Relaxed surfaces of Pt7O6Al3 (P-3m1)

Miller indices refer to the conventional cell with roughly a = 2.8 Å, c = 27.3 Å. A slab's termination, or an adsorbate's site, needn't be the most stable one. Unless it was free, the lattice is the bulk crystal's, which may come from another functional.

A (0001) slab (3 Al, 6 O and 7 Pt atoms), relaxed in r2SCAN with the first 10 atoms held:
16
Lattice="2.8059 0 0 -1.4029 2.43 0 0 0 39.3302" pbc="T T F"
O 0 1.62 13.114
Al 0 0 14.078
O 1.403 0.81 15.042
Pt 1.403 0.81 17.089
O 1.403 0.81 19.118
Al 0 0 20.105
O 0 1.62 21.046
Pt 0 1.62 23.189
Pt 1.403 0.81 25.453
Pt 0 0 27.704
O 1.403 0.81 7.138
Al 0 0 7.882
O 0 1.62 9.076
Pt 0 1.62 11.017
Pt 0 1.62 29.95
Pt 1.403 0.81 32.229

A (10-10) slab (15 Al, 30 O and 35 Pt atoms), relaxed in r2SCAN:
80
Lattice="2.8059 0 0 0 27.2525 0 0 0 25.5599" pbc="T T F"
O 0 6.661 7.005
O 0 14.611 7.093
O 0 18.71 7.099
Pt 0 16.667 7.169
Pt 0 4.564 7.389
Pt 0 25.163 7.452
Al 1.403 7.409 7.838
Pt 1.403 0.137 7.915
Al 1.403 13.848 7.897
Al 1.403 19.488 7.909
O 0 8.583 8.549
Pt 0 2.271 8.587
O 0 12.707 8.621
O 0 20.612 8.624
Pt 0 10.632 8.688
Pt 0 22.796 8.846
O 1.403 6.687 9.531
O 1.403 14.619 9.582
Pt 1.403 16.653 9.603
O 1.403 18.681 9.583
Pt 1.403 4.487 9.657
Pt 1.403 24.979 9.731
Al 0 7.656 10.27
Al 0 13.61 10.323
Al 0 19.686 10.342
Pt 0 0.002 10.376
Pt 1.403 2.233 11.115
O 1.403 8.621 11.107
Pt 1.403 10.635 11.147
O 1.403 12.671 11.14
O 1.403 20.586 11.178
Pt 1.403 22.691 11.271
Pt 0 4.561 11.95
O 0 6.702 11.924
O 0 14.587 11.974
Pt 0 16.633 11.991
O 0 18.662 11.987
Pt 0 24.958 12.065
Al 1.403 7.629 12.74
Pt 1.403 0 12.78
Al 1.403 13.626 12.78
Al 1.403 19.624 12.82
Pt 0 2.295 13.495
O 0 8.59 13.572
Pt 0 10.619 13.569
O 0 12.665 13.586
O 0 20.55 13.636
Pt 0 22.692 13.61
Pt 1.403 4.562 14.289
O 1.403 6.666 14.382
O 1.403 14.582 14.42
Pt 1.403 16.618 14.413
Pt 1.403 25.02 14.445
O 1.403 18.632 14.453
Pt 0 -0.002 15.184
Al 0 7.567 15.218
Al 0 13.642 15.237
Al 0 19.596 15.29
Pt 1.403 2.273 15.829
Pt 1.403 22.765 15.903
O 1.403 8.572 15.977
Pt 1.403 10.599 15.957
O 1.403 12.634 15.978
O 1.403 20.566 16.029
Pt 0 4.456 16.714
O 0 6.641 16.935
O 0 14.546 16.939
Pt 0 16.621 16.872
O 0 18.67 17.011
Pt 0 24.981 16.973
Pt 1.403 27.115 17.645
Al 1.403 7.764 17.651
Al 1.403 13.405 17.663
Al 1.403 19.844 17.722
Pt 0 2.089 18.108
Pt 0 22.689 18.171
Pt 0 10.586 18.391
O 0 8.542 18.461
O 0 12.642 18.467
O 0 20.591 18.555
